Relaxed structures: RbCuMnTe2

In RbCuMnTe2, every Mn atom was replaced by Cr, Fe or Co. Each began in the structure of RbCuMnTe2, and the atoms and the lattice relaxed within its symmetry.

RbCuMnTe2 (I-4m2), spin-polarized, relaxed in PBEsol (VASP):
{"group": "I-4m2", "cell": {"a": 4.268, "c": 15.118}, "sites": [["Cu", "2c", 0, 0.5, 0.25], ["Mn", "2d", 0, 0.5, 0.75], ["Rb", "2a", 0, 0, 0], ["Te", "4e", 0, 0, 0.3568]]}

RbCuCrTe2 (I-4m2), spin-polarized, relaxed in PBEsol (VASP):
{"group": "I-4m2", "cell": {"a": 4.243, "c": 15.031}, "sites": [["Cr", "2d", 0, 0.5, 0.75], ["Cu", "2c", 0, 0.5, 0.25], ["Rb", "2a", 0, 0, 0], ["Te", "4e", 0, 0, 0.3564]]}

RbCuFeTe2 (I-4m2), spin-polarized, not the ground state, relaxed in PBEsol (VASP):
{"group": "I-4m2", "cell": {"a": 4.115, "c": 15.32}, "sites": [["Cu", "2c", 0, 0.5, 0.25], ["Fe", "2d", 0, 0.5, 0.75], ["Rb", "2a", 0, 0, 0], ["Te", "4e", 0, 0, 0.354]]}

RbCuCoTe2 (I-4m2), spin-polarized, relaxed in PBEsol (VASP):
{"group": "I-4m2", "cell": {"a": 4.029, "c": 15.406}, "sites": [["Co", "2d", 0, 0.5, 0.75], ["Cu", "2c", 0, 0.5, 0.25], ["Rb", "2a", 0, 0, 0], ["Te", "4e", 0, 0, 0.3517]]}

RbCuCoTe2 (I-4m2), held on the lattice of RbCuMnTe2, spin-polarized, relaxed in r2SCAN (VASP):
{"group": "I-4m2", "cell": {"a": 4.366, "c": 15.38}, "sites": [["Co", "2d", 0, 0.5, 0.75], ["Cu", "2c", 0, 0.5, 0.25], ["Rb", "2a", 0, 0, 0], ["Te", "4e", 0, 0, 0.3492]]}

RbCuCoTe2 (I-4m2), held on the lattice of RbCuMnTe2, spin-polarized, relaxed in PBEsol (VASP):
{"group": "I-4m2", "cell": {"a": 4.268, "c": 15.109}, "sites": [["Co", "2d", 0, 0.5, 0.75], ["Cu", "2c", 0, 0.5, 0.25], ["Rb", "2a", 0, 0, 0], ["Te", "4e", 0, 0, 0.3467]]}
